Relaxed surfaces of Hf3CSb (Cmcm)

Miller indices refer to the conventional cell with roughly a = 3.5 Å, b = 11.6 Å, c = 8.9 Å. A slab's termination, or an adsorbate's site, needn't be the most stable one. Unless it was free, the lattice is the bulk crystal's, which may come from another functional.

A (010) slab with Sb2 beyond the crystal's formula (C4Hf12Sb6), relaxed in r2SCAN:
22
Lattice="3.5247 0 0 0 8.8796 0 0 0 26.5841" pbc="T T F"
Sb 1.762 2.22 7.543
Sb 0 6.66 7.572
Hf 1.762 4.814 8.986
Hf 1.762 8.506 8.986
Hf 0 2.22 9.966
C 0 0.024 10.405
C 0 4.415 10.405
Hf 0 6.66 10.914
Hf 1.762 0.4 11.878
Hf 1.762 4.04 11.878
Sb 0 2.22 13.332
Sb 1.762 6.66 13.252
Hf 0 4.839 14.706
Hf 0 8.48 14.706
Hf 1.762 2.22 15.67
C 1.762 4.464 16.179
C 1.762 8.855 16.179
Hf 1.762 6.66 16.618
Hf 0 0.374 17.598
Hf 0 4.066 17.598
Sb 1.762 2.22 19.012
Sb 0 6.66 19.041

A (010) slab with Hf6Sb6 beyond the crystal's formula (C6Hf24Sb12), relaxed in r2SCAN:
42
Lattice="3.5247 0 0 0 17.7593 0 0 0 26.5841" pbc="T T F"
Sb 1.762 2.273 7.545
Sb 1.762 11.085 7.565
Sb 0 15.604 7.637
Sb 0 6.659 7.655
Hf 1.762 13.694 8.93
Hf 1.762 17.477 8.906
Hf 1.762 4.786 9.033
Hf 1.762 8.509 9.053
Hf 0 2.141 10.046
Hf 0 11.133 9.99
C 0 4.362 10.435
C 0 13.389 10.377
C 0 8.93 10.465
Hf 0 15.66 10.861
Hf 0 6.645 10.958
Hf 1.762 12.977 11.825
Hf 1.762 0.341 11.909
Hf 1.762 4.077 11.927
Hf 1.762 9.31 11.954
Sb 0 2.189 13.269
Sb 1.762 6.691 13.315
Sb 0 11.181 13.317
Sb 1.762 15.458 13.267
Hf 0 17.329 14.63
Hf 0 4.803 14.657
Hf 0 8.538 14.675
Hf 0 13.662 14.76
Hf 1.762 2.234 15.626
Hf 1.762 10.979 15.723
C 1.762 4.517 16.149
C 1.762 17.709 16.119
C 1.762 13.25 16.207
Hf 1.762 6.739 16.538
Hf 1.762 15.506 16.594
Hf 0 0.37 17.531
Hf 0 4.094 17.551
Hf 0 9.162 17.678
Hf 0 12.945 17.654
Sb 1.762 2.22 18.929
Sb 1.762 11.035 18.947
Sb 0 6.607 19.039
Sb 0 15.554 19.019

A (010) slab with Sb2 beyond the crystal's formula (C8Hf24Sb10), relaxed in r2SCAN:
42
Lattice="7.0493 0 0 0 8.8796 0 0 0 26.5841" pbc="T T F"
Sb 1.758 2.22 7.532
Sb 5.292 2.22 7.532
Sb 0 6.66 7.556
Hf 1.757 4.867 9.012
Hf 5.293 4.869 9.013
Hf 1.757 8.452 9.012
Hf 5.293 8.45 9.013
Hf 0.001 2.22 9.956
Hf 3.525 2.22 9.95
C -0.001 0.014 10.391
C 3.526 0 10.385
C -0.001 4.426 10.391
C 3.526 4.44 10.385
Hf 0.002 6.66 10.953
Hf 3.523 6.66 10.952
Hf 1.762 0.405 11.88
Hf 5.288 0.407 11.88
Hf 1.762 4.035 11.88
Hf 5.288 4.033 11.88
Sb 3.525 2.22 13.314
Sb 7.048 2.22 13.321
Sb 1.762 6.66 13.27
Sb 5.288 6.66 13.263
Hf -0.001 4.847 14.704
Hf 3.525 4.844 14.704
Hf -0.001 8.473 14.704
Hf 3.525 8.475 14.704
Hf 1.764 2.22 15.632
Hf 5.285 2.22 15.631
C 1.761 0 16.2
C 1.761 4.44 16.2
C 5.288 4.454 16.193
C 5.288 8.865 16.193
Hf 1.762 6.66 16.634
Hf 5.286 6.66 16.628
Hf 3.53 0.428 17.572
Hf 7.043 0.429 17.571
Hf 3.53 4.012 17.572
Hf 7.043 4.011 17.571
Sb 5.287 2.22 19.028
Sb 3.529 6.66 19.052
Sb 7.044 6.66 19.052
